Relaxed point defects in In2Te2S (Imm2)

Each is one defect in a periodic cell, named by the atoms that it adds and removes. Nearby atoms may have rearranged, and its site needn't be the most stable one. Unless it was free, the lattice is the bulk crystal's, which may come from another functional.

One S vacancy (In20S9Te20, charge +2), relaxed in r2SCAN+rVV10:
49
Lattice="4.3617 0 -11.7772 6.5426 6.3651 8.8329 10.9043 -6.3651 2.9443" pbc="T T T"
Te 6.466 1.856 -7.792
Te 6.526 -1.852 -7.679
Te 10.879 -1.855 -7.685
In 8.672 1.84 -6.027
In 8.714 -1.914 -5.84
In 12.944 -1.897 -5.753
Te 13.1 -4.51 -4.76
Te 8.679 4.434 -4.801
S 8.753 0.043 -4.419
S 4.405 0.061 -4.355
S 13.086 0.079 -4.368
In 10.887 3.657 -3.344
In 10.899 -4.534 -2.936
In 15.261 -4.421 -2.925
Te 10.901 -1.935 -1.87
Te 6.481 -1.83 -1.865
Te 15.317 -1.826 -1.861
Te 6.547 1.849 -1.762
Te 15.276 1.857 -1.778
Te 10.904 1.618 -1.573
In 8.671 -1.901 -0.097
In 13.127 -1.897 -0.097
In 4.384 -1.932 0.05
In 17.416 -1.947 0.051
In 4.381 1.948 0.069
In 13.18 1.909 0.138
In 17.442 1.928 0.056
In 8.641 1.901 0.155
Te 8.719 -4.496 1.114
Te 13.114 -4.486 1.119
Te 8.746 4.515 1.145
S 8.732 -0.101 1.515
S 13.138 -0.089 1.506
S 4.233 -0.003 1.493
S 17.655 -0.016 1.481
In 10.914 -3.677 2.571
In 6.542 4.442 2.956
In 10.902 4.511 3.003
Te 6.554 1.836 4.004
Te 10.958 1.903 4.028
Te 15.267 -1.823 4.076
Te 15.264 1.853 4.066
Te 10.874 -1.617 4.316
In 8.765 1.88 5.792
In 13.108 1.93 5.908
In 13.181 -1.873 5.989
Te 8.734 4.474 7.003
S 17.474 -0.046 7.409
S 13.149 0.056 7.449

One S vacancy (In20S9Te20, charge -2), relaxed in r2SCAN+rVV10:
49
Lattice="4.3617 0 -11.7772 6.5426 6.3651 8.8329 10.9043 -6.3651 2.9443" pbc="T T T"
Te 6.502 -1.904 -7.746
Te 10.912 -1.885 -7.749
Te 6.521 1.907 -7.748
In 8.732 -1.94 -5.963
In 13.14 -1.842 -5.957
In 8.717 1.97 -5.888
Te 13.096 -4.432 -4.8
Te 8.865 4.44 -4.644
S 8.644 -0.022 -4.497
S 13.046 0.034 -4.433
S 4.288 0.059 -4.427
In 15.264 -4.391 -2.959
In 10.901 -4.483 -2.93
In 10.765 4.718 -2.139
Te 10.889 -1.887 -1.867
Te 15.285 -1.811 -1.858
Te 6.522 -1.86 -1.824
Te 10.914 1.656 -1.844
Te 6.573 1.885 -1.824
Te 15.29 1.901 -1.801
In 4.285 -1.907 -0.056
In 17.503 -1.923 -0.078
In 4.298 1.921 -0.139
In 17.56 1.907 -0.09
In 8.731 -1.985 0.012
In 13.088 -1.936 -0.02
In 8.803 1.839 -0.031
In 13.037 1.853 -0.045
Te 13.02 -4.473 1.059
Te 8.762 4.453 1.077
Te 8.909 -4.475 1.206
S 4.258 0.04 1.398
S 17.597 -0.006 1.412
S 8.631 -0.048 1.472
S 13.189 -0.027 1.471
In 6.538 4.383 2.857
In 10.901 4.477 2.976
In 11.068 -4.776 3.457
Te 15.249 -1.892 4.025
Te 10.919 -1.76 4.026
Te 15.262 1.863 4.044
Te 6.539 1.837 4.06
Te 10.859 1.903 4.107
In 13.036 -1.854 5.848
In 13.082 1.932 5.887
In 8.665 2.03 5.959
Te 8.509 4.484 7.236
S 17.537 -0.09 7.292
S 13.268 0.023 7.357

One Te vacancy (In20S10Te19, charge -2), relaxed in r2SCAN+rVV10:
49
Lattice="4.3617 0 -11.7772 6.5426 6.3651 8.8329 10.9043 -6.3651 2.9443" pbc="T T T"
S 4.421 0.055 -10.291
Te 11.093 -1.957 -7.713
Te 6.597 -1.825 -7.747
Te 6.562 1.963 -7.603
In 13.972 -2.171 -6.402
In 8.896 -1.93 -5.99
In 8.741 1.885 -5.86
S 13.214 -0.336 -4.838
Te 13.202 -4.483 -4.737
Te 8.692 4.463 -4.712
S 4.348 -0.162 -4.365
S 8.813 -0.068 -4.43
In 10.997 -4.388 -2.998
In 15.308 -4.589 -2.877
In 10.883 4.519 -2.912
Te 6.53 -1.78 -1.857
Te 15.181 1.812 -1.924
Te 10.911 -1.832 -1.813
Te 10.863 1.905 -1.816
Te 15.207 -1.989 -1.73
Te 6.406 1.918 -1.689
In 17.384 1.949 -0.127
In 8.692 -1.975 -0.025
In 4.335 -1.936 -0.049
In 8.678 1.875 0.04
In 13.08 1.953 -0.022
In 13.019 -1.948 0.091
In 17.404 -1.907 0.056
In 4.192 1.982 0.167
Te 8.709 -4.549 1.06
Te 8.688 4.458 1.129
S 17.469 0.073 1.423
Te 12.761 -4.338 1.518
S 4.42 -0.059 1.472
S 8.786 -0.073 1.477
S 13.106 0.045 1.47
In 10.942 4.374 2.88
In 6.446 4.502 2.953
In 10.417 -4.114 3.358
Te 10.988 1.779 4.03
Te 15.33 1.883 4.045
Te 6.542 1.903 4.065
Te 15.022 -1.87 4.312
In 8.778 1.79 5.826
In 13.156 1.996 5.877
In 12.469 -1.674 6.022
Te 8.681 4.398 6.982
S 17.593 0.069 7.337
S 13.311 0.197 7.448

One Te vacancy (In20S10Te19, charge -1, atomic moments summing to 0.6 μB), relaxed in r2SCAN+rVV10:
49
Lattice="4.3617 0 -11.7772 6.5426 6.3651 8.8329 10.9043 -6.3651 2.9443" pbc="T T T"
S 4.418 0.102 -10.273
Te 10.988 -1.932 -7.768
Te 6.6 -1.821 -7.72
Te 6.525 1.933 -7.638
In 13.608 -2.249 -6.462
In 8.841 -1.92 -5.923
In 8.72 1.929 -5.857
S 13.503 -0.371 -4.853
Te 13.119 -4.539 -4.721
S 4.335 -0.108 -4.369
S 8.835 -0.018 -4.417
In 15.255 -4.545 -2.891
In 10.949 -4.402 -2.941
In 10.874 4.577 -2.929
Te 15.185 1.811 -1.913
Te 19.578 -1.857 -1.783
Te 6.531 -1.825 -1.847
Te 10.905 -1.822 -1.814
Te 10.872 1.966 -1.814
Te 15.205 -1.966 -1.736
Te 6.453 1.876 -1.735
In 17.37 1.902 -0.104
In 8.697 -1.95 -0.017
In 4.331 -1.944 -0.049
In 8.691 1.885 0.043
In 13.079 1.963 -0.012
In 13.022 -1.919 0.084
In 17.402 -1.927 0.054
In 4.266 1.953 0.12
Te 8.7 4.464 1.137
Te 8.754 -4.493 1.165
S 17.449 0.04 1.449
Te 12.786 -4.317 1.525
S 4.393 -0.063 1.467
S 8.777 -0.056 1.489
S 13.095 0.057 1.481
In 10.94 4.402 2.906
In 6.504 4.49 2.983
In 10.554 -4.045 3.401
Te 10.971 1.801 4.009
Te 6.527 1.874 4.075
Te 15.315 1.879 4.061
Te 15.155 -1.863 4.215
In 8.771 1.756 5.819
In 12.717 -1.776 5.92
In 13.12 1.962 5.866
Te 8.681 4.371 6.981
S 13.257 0.117 7.407
S 17.517 0.051 7.387

One In vacancy (In19S10Te20, charge -3), relaxed in r2SCAN+rVV10:
49
Lattice="4.3617 0 -11.7772 6.5426 6.3651 8.8329 10.9043 -6.3651 2.9443" pbc="T T T"
S 4.428 -0.18 -10.076
Te 6.549 -1.847 -7.762
Te 6.541 1.913 -7.719
Te 10.906 -1.891 -7.639
In 8.684 -1.957 -5.889
In 13.209 -1.847 -5.926
In 8.673 1.926 -5.867
Te 13.057 -4.453 -4.76
Te 8.75 4.507 -4.759
S 4.338 -0.012 -4.459
S 8.7 -0.023 -4.418
S 13.088 0.044 -4.405
In 15.252 -4.441 -2.974
In 10.943 -4.47 -2.873
In 10.905 4.511 -2.823
Te 10.908 1.777 -1.892
Te 15.23 -1.861 -1.836
Te 6.543 -1.842 -1.807
Te 6.5 1.931 -1.822
Te 15.296 1.924 -1.806
Te 10.886 -1.917 -1.739
In 4.219 1.942 -0.055
In 8.741 1.91 -0.083
In 13.063 1.91 -0.061
In 4.337 -1.875 -0.004
In 17.441 -1.877 -0.045
In 17.574 1.939 -0.043
In 8.689 -2.019 0.109
In 13.093 -2.02 0.097
Te 8.715 4.514 1.058
Te 12.87 -4.444 1.333
Te 8.939 -4.427 1.369
S 4.536 0.041 1.448
S 8.722 0.027 1.433
S 13.126 0.014 1.439
S 17.312 0.018 1.437
In 6.566 4.394 2.911
In 10.901 4.449 2.882
Te 10.923 1.856 4.036
Te 10.896 -2.116 4.055
Te 15.234 -1.89 4.133
Te 6.542 1.849 4.122
Te 15.279 1.861 4.137
In 12.935 -1.833 5.86
In 13.073 1.943 5.924
In 8.763 1.96 5.896
Te 8.699 4.528 7.018
S 17.5 -0.071 7.364
S 13.196 0.037 7.4

One In vacancy (In19S10Te20, charge -2, atomic moments summing to 0.6 μB), loosely relaxed in r2SCAN+rVV10:
49
Lattice="4.3617 0 -11.7772 6.5426 6.3651 8.8329 10.9043 -6.3651 2.9443" pbc="T T T"
S 4.452 0.096 -10.251
Te 6.563 -1.902 -7.756
Te 6.546 1.883 -7.765
Te 10.899 -1.888 -7.7
In 13.207 -1.916 -6.02
In 8.722 -1.949 -5.902
In 8.672 1.938 -5.872
Te 13.073 -4.491 -4.834
Te 8.719 4.511 -4.749
S 4.332 -0.045 -4.476
S 13.156 -0.045 -4.462
S 8.679 -0.024 -4.438
In 15.254 -4.488 -3.013
In 10.955 -4.406 -2.929
In 10.881 4.6 -2.803
Te 10.896 1.867 -1.906
Te 15.283 1.886 -1.854
Te 15.16 -1.967 -1.769
Te 6.523 -1.878 -1.811
Te 6.464 1.882 -1.849
Te 10.895 -1.888 -1.715
In 8.708 1.875 -0.095
In 13.071 1.869 -0.079
In 17.537 1.903 -0.057
In 4.319 -1.893 0.003
In 17.42 -1.907 -0.039
In 4.289 1.919 0.023
In 8.661 -2.037 0.094
In 13.041 -2.089 0.173
Te 8.726 4.473 1.063
Te 8.958 -4.4 1.432
S 8.742 0.007 1.431
S 13.131 -0.004 1.446
S 17.278 -0.005 1.434
S 4.595 -0.002 1.482
Te 12.656 -4.298 1.837
In 10.913 4.408 2.863
In 6.604 4.454 2.966
Te 10.973 -1.897 3.915
Te 15.324 -1.866 4.117
Te 10.901 1.823 4.082
Te 6.551 1.884 4.133
Te 15.277 1.869 4.117
In 13.035 -1.878 5.822
In 13.079 1.917 5.928
In 8.742 1.954 5.942
Te 8.689 4.556 7.024
S 13.154 -0.018 7.376
S 17.569 0.021 7.363

One interstitial S atom (In20S11Te20, charge -2), relaxed in r2SCAN+rVV10:
51
Lattice="4.3617 0 -11.7772 6.5426 6.3651 8.8329 10.9043 -6.3651 2.9443" pbc="T T T"
Te 6.526 -1.862 -7.636
Te 10.917 -1.866 -7.641
Te 6.44 1.839 -7.593
In 13.132 -1.977 -5.875
In 8.671 1.872 -5.863
In 8.736 -1.968 -5.825
Te 13.088 -4.532 -4.701
S 4.342 -0.046 -4.362
S 8.653 -0.034 -4.379
S 13.148 -0.027 -4.438
In 10.817 4.401 -3.061
In 10.876 -4.473 -2.912
In 15.21 -4.413 -2.8
Te 19.588 -1.868 -2.017
Te 10.793 -1.874 -1.904
Te 15.237 -1.769 -1.873
Te 10.91 1.866 -1.879
Te 6.51 2.021 -1.877
Te 6.407 -1.961 -1.843
Te 15.241 2.071 -1.828
In 12.996 -1.799 -0.104
In 17.497 -1.818 -0.084
In 8.669 1.894 -0.092
In 17.513 1.965 -0.065
In 8.565 -1.902 -0.038
In 13.065 1.974 -0.032
In 4.266 1.776 0.129
In 4.142 -1.62 0.217
Te 13.128 -4.344 0.95
S 5.789 -0.005 0.988
S 2.451 0.331 1.123
Te 8.84 -4.379 1.215
S 20.793 -0.16 1.191
Te 8.691 4.444 1.156
S 9.196 0.013 1.333
S 13.066 0.062 1.435
S 17.11 0.069 1.382
In 6.51 4.383 2.964
In 10.866 4.409 2.985
In 11.302 -4.769 3.137
Te 15.287 1.783 4.031
Te 10.954 -2.079 4.08
Te 15.229 -1.954 4.111
Te 6.521 1.813 4.103
Te 10.892 1.8 4.055
In 13.067 -1.969 5.947
In 8.73 1.914 5.892
In 13.106 1.897 5.87
Te 8.691 4.498 6.988
S 17.496 -0.052 7.362
S 13.123 -0.016 7.356

One interstitial S atom (In20S11Te20, charge -1, atomic moments summing to 0.7 μB), relaxed in r2SCAN+rVV10:
51
Lattice="4.3617 0 -11.7772 6.5426 6.3651 8.8329 10.9043 -6.3651 2.9443" pbc="T T T"
Te 6.516 -1.834 -7.667
Te 10.926 -1.887 -7.606
Te 6.439 1.859 -7.613
In 13.144 -1.991 -5.861
In 8.646 1.895 -5.857
In 8.706 -1.948 -5.837
Te 13.063 -4.54 -4.688
S 4.348 -0.05 -4.379
S 8.692 -0.017 -4.384
S 13.185 -0.042 -4.422
In 10.823 4.377 -3.041
In 10.833 -4.484 -2.92
In 15.2 -4.417 -2.819
Te 19.578 -1.853 -1.955
Te 6.517 1.963 -1.957
Te 6.413 -1.946 -1.872
Te 10.784 -1.861 -1.927
Te 15.213 -1.76 -1.888
Te 10.927 1.827 -1.864
Te 15.283 2.064 -1.803
In 8.609 -2.032 -0.107
In 12.987 -1.803 -0.111
In 17.433 -1.824 -0.091
In 8.681 1.933 -0.149
In 4.373 1.865 0.011
In 13.096 1.987 -0.015
In 17.539 1.954 -0.025
In 4.253 -1.644 0.165
Te 13.143 -4.361 0.902
S 2.676 0.338 1.087
Te 8.678 4.446 1.133
S 5.738 0.052 1.235
Te 8.878 -4.442 1.254
S 21.071 -0.156 1.331
S 8.624 -0.022 1.333
S 17.214 0.041 1.426
S 12.899 0.058 1.428
In 6.506 4.398 2.964
In 10.861 4.409 2.962
In 11.379 -4.735 3.108
Te 10.831 1.795 4.025
Te 15.23 1.812 4.04
Te 10.958 -2.07 4.072
Te 15.249 -1.909 4.084
Te 6.508 1.851 4.144
In 13.023 1.88 5.846
In 13.085 -1.951 5.924
In 8.71 1.904 5.921
Te 8.698 4.479 7.02
S 13.134 -0.007 7.353
S 17.491 -0.044 7.37

One interstitial Te atom (In20S10Te21, charge -2), loosely relaxed in r2SCAN+rVV10:
51
Lattice="4.3617 0 -11.7772 6.5426 6.3651 8.8329 10.9043 -6.3651 2.9443" pbc="T T T"
S 4.307 0.079 -10.428
Te 8.894 -1.663 -7.739
Te 6.548 1.833 -7.678
In 8.675 1.844 -5.826
In 12.481 -1.865 -5.529
In 9.702 -1.688 -5.029
Te 13.058 -4.556 -4.703
S 4.3 -0.001 -4.356
S 13.448 0.09 -4.349
S 8.369 0.19 -4.122
In 10.902 4.49 -3.014
In 15.247 -4.482 -2.938
In 10.909 -4.661 -2.844
Te 10.925 1.832 -2.07
Te 15.251 -1.862 -1.878
Te 19.624 -1.846 -1.899
Te 6.477 1.935 -1.904
Te 10.892 -1.978 -1.818
Te 6.508 -1.869 -1.766
Te 15.231 1.906 -1.798
In 17.567 1.885 -0.152
In 8.774 2.02 -0.25
In 17.458 -1.873 -0.091
In 12.951 1.972 -0.05
In 4.31 2.056 -0.113
In 8.704 -1.905 0.046
In 13.088 -1.827 -0.036
In 4.343 -1.875 0.054
Te 8.84 -4.595 0.883
Te 12.498 4.525 0.914
Te 13.024 -4.389 1.065
Te 8.591 4.464 1.135
S 8.95 0.17 1.282
S 17.435 0.024 1.395
S 13.095 0.067 1.444
S 4.337 0.155 1.376
In 10.83 -4.3 2.894
In 6.442 4.256 2.928
In 10.74 4.412 3.049
Te 7.307 -1.871 3.406
Te 15.184 -1.794 4.082
Te 10.903 1.829 4.111
Te 6.528 1.723 4.175
Te 15.27 1.948 4.209
Te 10.723 -1.933 4.38
In 13.018 -1.941 5.926
In 8.75 1.949 5.948
In 13.086 1.893 5.964
Te 8.763 4.562 6.998
S 17.565 -0.249 7.41
S 13.144 -0.035 7.43

One interstitial Te atom (In20S10Te21, charge -1, atomic moments summing to 0.6 μB), loosely relaxed in r2SCAN+rVV10:
51
Lattice="4.3617 0 -11.7772 6.5426 6.3651 8.8329 10.9043 -6.3651 2.9443" pbc="T T T"
S 4.294 0.081 -10.418
Te 6.554 1.821 -7.68
Te 8.831 -1.653 -7.632
In 8.687 1.884 -5.824
In 12.834 -1.965 -5.718
In 9.718 -1.665 -4.961
Te 13.06 -4.594 -4.723
S 4.332 0.009 -4.359
S 13.154 0.046 -4.353
S 8.448 0.25 -4.076
In 10.883 4.479 -2.997
In 15.259 -4.467 -2.933
In 10.92 -4.671 -2.827
Te 10.897 1.827 -2.031
Te 10.931 -1.988 -1.855
Te 15.246 -1.847 -1.882
Te 19.616 -1.817 -1.889
Te 6.461 1.954 -1.879
Te 6.487 -1.856 -1.827
Te 15.211 1.938 -1.8
In 17.544 1.902 -0.157
In 8.747 1.991 -0.212
In 8.706 -1.892 -0.062
In 17.451 -1.855 -0.076
In 4.308 2.046 -0.065
In 4.335 -1.86 0.02
In 13.113 -1.837 -0.016
In 12.938 1.958 -0.037
Te 8.8 -4.549 0.87
Te 12.47 4.527 0.886
Te 13.045 -4.409 1.07
Te 8.596 4.449 1.151
S 8.899 0.107 1.289
S 4.37 0.124 1.408
S 17.42 0.053 1.401
S 13.095 0.059 1.463
In 10.824 -4.344 2.854
In 6.449 4.274 2.944
In 10.743 4.42 3.058
Te 7.273 -1.852 3.497
Te 15.2 -1.78 4.086
Te 10.901 1.828 4.106
Te 6.513 1.735 4.152
Te 15.307 1.946 4.208
Te 10.853 -1.911 4.266
In 8.733 1.941 5.921
In 13.073 -1.954 5.951
In 13.095 1.893 5.952
Te 8.735 4.545 6.997
S 17.579 -0.241 7.436
S 13.032 -0.027 7.426

One interstitial In atom (In21S10Te20, charge +3), loosely relaxed in r2SCAN+rVV10:
51
Lattice="4.3617 0 -11.7772 6.5426 6.3651 8.8329 10.9043 -6.3651 2.9443" pbc="T T T"
S 4.338 -0.014 -10.416
In 6.55 -0.031 -9.259
Te 10.938 -1.873 -7.733
Te 6.529 2.115 -7.485
In 13.109 -1.962 -5.87
In 8.948 -1.945 -5.771
In 8.921 1.892 -5.797
Te 13.061 -4.557 -4.783
S 4.567 -0.015 -4.375
S 8.651 -0.02 -4.366
S 13.074 -0.047 -4.402
In 10.906 4.299 -3.054
In 10.867 -4.507 -2.929
In 15.045 -4.465 -2.821
Te 10.887 -1.912 -1.857
Te 6.545 -1.843 -1.86
Te 15.253 -1.864 -1.822
Te 19.619 -1.862 -1.85
Te 6.584 1.838 -1.839
Te 10.88 1.795 -1.836
Te 15.319 1.781 -1.844
In 4.356 -2.088 -0.133
In 13.103 1.756 -0.114
In 4.363 2.014 -0.146
In 13.056 -1.968 -0.034
In 8.723 -1.946 -0.026
In 17.439 -1.937 0.005
In 8.734 1.879 0.041
In 17.473 1.894 0.022
Te 13.089 -4.59 1.037
Te 8.691 -4.548 1.066
Te 8.687 4.485 1.1
S 4.38 -0.036 1.353
Te 13.084 4.208 1.377
S 8.644 -0.056 1.481
S 13.068 -0.069 1.46
S 17.576 -0.029 1.482
In 10.898 -4.351 2.777
In 6.505 4.417 2.946
In 10.671 4.44 3.07
Te 10.856 -1.846 3.999
Te 15.283 -1.841 4.003
Te 6.548 1.81 4.013
Te 10.905 1.825 4.029
Te 15.276 1.814 4.047
In 13.069 -1.805 5.728
In 8.743 1.82 5.851
In 13.085 1.941 5.864
Te 8.713 4.443 6.938
S 13.091 0.001 7.317
S 17.535 -0.054 7.378

One interstitial In atom (In21S10Te20, charge +1), loosely relaxed in r2SCAN+rVV10:
51
Lattice="4.3617 0 -11.7772 6.5426 6.3651 8.8329 10.9043 -6.3651 2.9443" pbc="T T T"
S 4.057 0.076 -10.487
In 6.555 -0.946 -9.925
Te 10.897 -1.879 -7.656
Te 6.517 1.784 -7.742
In 13.109 -1.962 -5.855
In 8.733 1.887 -5.94
In 8.95 -1.926 -5.603
Te 13.077 -4.551 -4.77
S 13.018 -0.067 -4.359
S 4.463 0.077 -4.326
S 8.794 0.101 -4.313
In 10.843 4.405 -3.104
In 15.229 -4.455 -2.951
In 10.949 -4.519 -2.859
Te 19.591 -1.858 -1.97
Te 6.532 -1.895 -1.925
Te 10.903 -1.895 -1.854
Te 15.26 -1.846 -1.892
Te 6.614 1.906 -1.906
Te 10.943 1.909 -1.767
Te 15.254 1.877 -1.775
In 4.358 -1.967 -0.12
In 8.691 -1.879 -0.075
In 13.097 -1.926 -0.058
In 17.456 -1.888 -0.094
In 4.435 2.057 -0.144
In 8.726 1.942 0.003
In 17.455 1.919 0.018
In 13.1 1.9 0.093
Te 8.651 -4.459 1.035
Te 13.087 -4.512 1.091
Te 8.725 4.504 1.175
S 4.687 0.096 1.293
S 8.725 -0.003 1.441
S 17.497 -0.032 1.447
S 13.106 -0.079 1.491
Te 13.095 4.264 1.673
In 10.839 -4.316 2.795
In 6.507 4.399 2.962
In 10.677 4.433 3.216
Te 6.53 1.796 4.021
Te 10.879 -1.819 4.054
Te 15.258 -1.818 4.068
Te 10.851 1.788 4.113
Te 15.343 1.805 4.136
In 13.063 -1.988 5.853
In 8.666 1.813 5.91
In 13.087 1.846 5.888
Te 8.704 4.455 6.88
S 13.069 -0.085 7.354
S 17.586 -0.087 7.42

One interstitial In atom (In21S10Te20, charge +2, atomic moments summing to 0.5 μB), loosely relaxed in r2SCAN+rVV10:
51
Lattice="4.3617 0 -11.7772 6.5426 6.3651 8.8329 10.9043 -6.3651 2.9443" pbc="T T T"
S 4.324 -0.031 -10.428
In 6.558 -0.039 -9.298
Te 10.935 -1.878 -7.736
Te 6.52 2.09 -7.474
In 13.108 -1.962 -5.869
In 8.919 1.927 -5.799
In 8.961 -1.946 -5.733
Te 13.072 -4.561 -4.787
S 4.547 -0.032 -4.373
S 8.629 0.012 -4.372
S 13.042 -0.044 -4.401
In 10.904 4.273 -3.049
In 10.875 -4.521 -2.925
In 15.042 -4.456 -2.79
Te 6.557 -1.853 -1.886
Te 10.89 -1.911 -1.866
Te 19.626 -1.816 -1.869
Te 6.587 1.839 -1.86
Te 15.242 -1.822 -1.828
Te 10.891 1.745 -1.839
Te 15.311 1.718 -1.843
In 4.375 -2.115 -0.116
In 13.103 1.791 -0.103
In 4.375 2.056 -0.125
In 8.723 -1.944 -0.03
In 13.053 -1.944 -0.027
In 17.444 -1.939 -0.021
In 8.733 1.89 0.023
In 17.464 1.887 0.015
Te 13.094 -4.559 1.035
Te 8.689 -4.54 1.061
Te 8.699 4.492 1.095
S 4.393 -0.029 1.319
Te 13.09 4.23 1.403
S 8.64 -0.045 1.467
S 13.059 -0.044 1.468
S 17.567 -0.041 1.473
In 10.897 -4.342 2.803
In 6.506 4.4 2.935
In 10.671 4.399 3.094
Te 10.862 -1.81 4.007
Te 15.277 -1.77 4.01
Te 6.549 1.788 4.01
Te 10.904 1.76 4.041
Te 15.282 1.786 4.044
In 13.069 -1.825 5.748
In 8.741 1.832 5.858
In 13.094 1.923 5.863
Te 8.72 4.448 6.933
S 13.08 -0.008 7.332
S 17.546 -0.075 7.374

S in place of one In atom (In19S11Te20, charge +1), loosely relaxed in r2SCAN+rVV10:
50
Lattice="4.3617 0 -11.7772 6.5426 6.3651 8.8329 10.9043 -6.3651 2.9443" pbc="T T T"
S 15.19 -6.092 -7.732
Te 10.929 -1.868 -7.709
Te 6.486 1.882 -7.7
Te 6.47 -1.849 -7.636
In 8.733 -1.914 -5.904
In 13.123 -1.902 -5.87
In 8.719 1.882 -5.933
Te 8.686 4.466 -4.795
Te 13.142 -4.485 -4.747
S 8.689 -0.004 -4.423
S 13.006 -0.024 -4.345
S 4.162 0.103 -4.248
In 10.89 4.372 -3.073
In 10.911 -4.436 -2.986
In 15.278 -4.398 -2.868
Te 10.92 -1.835 -1.865
Te 15.29 -1.811 -1.783
Te 6.559 1.845 -1.786
Te 6.566 -1.902 -1.746
Te 15.296 1.849 -1.736
Te 10.909 1.913 -1.743
In 4.288 1.889 -0.055
In 13.08 -1.954 -0.011
In 8.815 -1.91 0.008
In 4.391 -1.948 0.084
In 17.45 -1.94 0.052
In 8.705 1.928 0.079
In 13.098 1.922 0.095
In 17.505 1.905 0.064
Te 13.107 -4.665 0.887
Te 8.834 -4.553 1.117
Te 8.755 4.503 1.19
S 13.072 -0.057 1.5
S 4.224 0.015 1.477
S 8.723 -0.026 1.513
S 17.66 -0.022 1.513
S 10.901 -4.553 2.784
In 6.484 4.454 2.909
In 10.87 4.46 3.129
Te 15.19 -1.904 4.047
Te 6.549 1.87 4.047
Te 15.269 1.863 4.041
Te 10.888 -1.634 4.086
Te 10.933 1.787 4.107
In 13.024 -1.872 5.919
In 8.709 1.837 5.903
In 13.13 1.903 5.918
Te 8.779 4.42 7.035
S 17.393 0.011 7.328
S 13.2 0.026 7.436

Te in place of one In atom (In19S10Te21, charge +3), loosely relaxed in r2SCAN+rVV10:
50
Lattice="4.3617 0 -11.7772 6.5426 6.3651 8.8329 10.9043 -6.3651 2.9443" pbc="T T T"
S 4.337 0.046 -10.481
Te 6.6 -1.859 -7.822
Te 11.019 -1.912 -7.827
Te 6.483 2.035 -7.761
In 8.827 -1.98 -6.007
In 8.694 1.802 -5.957
In 13.096 -1.819 -5.864
Te 13.186 -4.468 -4.88
Te 8.609 4.334 -4.727
S 4.39 -0.141 -4.47
S 8.689 -0.11 -4.493
S 12.918 -0.026 -4.261
In 10.984 -4.44 -3.073
In 10.851 4.328 -3.051
In 15.249 -4.504 -2.925
Te 10.861 -1.885 -1.88
Te 15.247 1.797 -1.902
Te 6.503 -1.706 -1.845
Te 10.834 1.823 -1.816
Te 15.197 -1.975 -1.697
Te 6.397 1.839 -1.689
In 8.694 -2.067 -0.084
In 17.431 1.845 -0.097
In 13.075 1.907 -0.08
In 4.351 -1.947 0.016
In 12.945 -1.845 0.015
In 8.672 1.727 0.046
In 17.377 -1.96 0.123
In 4.313 1.919 0.25
Te 8.679 4.353 1.077
Te 13.006 -4.472 1.23
S 8.806 -0.218 1.492
S 17.595 0.024 1.482
S 13.117 0.058 1.485
S 4.251 -0.094 1.58
In 10.94 4.495 2.682
Te 10.746 -4.365 2.944
In 6.581 4.453 3.018
Te 15.288 1.816 3.999
Te 6.573 1.841 4.063
Te 15.267 -1.813 4.177
Te 11.058 -1.111 4.266
Te 10.908 1.694 4.361
In 13.278 2.105 5.939
In 8.561 1.895 6.076
In 13.252 -1.634 6.189
Te 8.711 4.537 6.99
S 17.605 0.076 7.325
S 13.318 0.36 7.657
Te 15.243 1.519 9.673

Te in place of one In atom (In19S10Te21, charge +1), loosely relaxed in r2SCAN+rVV10:
50
Lattice="4.3617 0 -11.7772 6.5426 6.3651 8.8329 10.9043 -6.3651 2.9443" pbc="T T T"
S 4.277 -0.141 -10.384
Te 10.912 -1.856 -7.725
Te 6.489 -1.843 -7.681
Te 6.484 1.906 -7.728
In 8.719 -1.914 -5.913
In 13.065 -1.881 -5.851
In 8.707 1.887 -5.947
Te 13.119 -4.475 -4.766
Te 8.693 4.458 -4.79
S 8.698 0 -4.437
S 13.023 0.015 -4.352
S 4.215 0.097 -4.307
In 10.88 4.234 -3.052
In 10.898 -4.467 -2.986
In 15.265 -4.386 -2.9
Te 10.911 -1.887 -1.852
Te 6.543 -1.856 -1.779
Te 15.286 -1.803 -1.804
Te 10.914 1.772 -1.756
Te 6.586 1.864 -1.802
Te 15.274 1.86 -1.777
In 8.769 -1.9 -0.012
In 13.087 -1.925 -0.016
In 17.445 -1.92 0.037
In 4.37 1.905 -0.03
In 17.447 1.916 0.048
In 4.365 -1.929 0.051
In 8.734 1.918 0.067
In 13.092 1.921 0.071
Te 13.2 -4.63 0.891
Te 8.771 -4.541 1.108
Te 8.747 4.505 1.151
S 4.254 0.017 1.477
S 8.718 -0.03 1.511
S 13.107 -0.041 1.503
S 17.586 -0.003 1.504
In 6.511 4.44 2.909
Te 10.998 -4.518 3.016
In 10.884 4.494 3.06
Te 6.546 1.859 4.041
Te 15.258 1.867 4.038
Te 15.204 -1.887 4.055
Te 10.87 -1.542 4.14
Te 10.928 1.862 4.086
In 13.051 -1.836 5.94
In 8.717 1.87 5.883
In 13.115 1.947 5.901
Te 8.738 4.444 7.023
S 17.42 -0.01 7.333
S 13.186 0.078 7.433
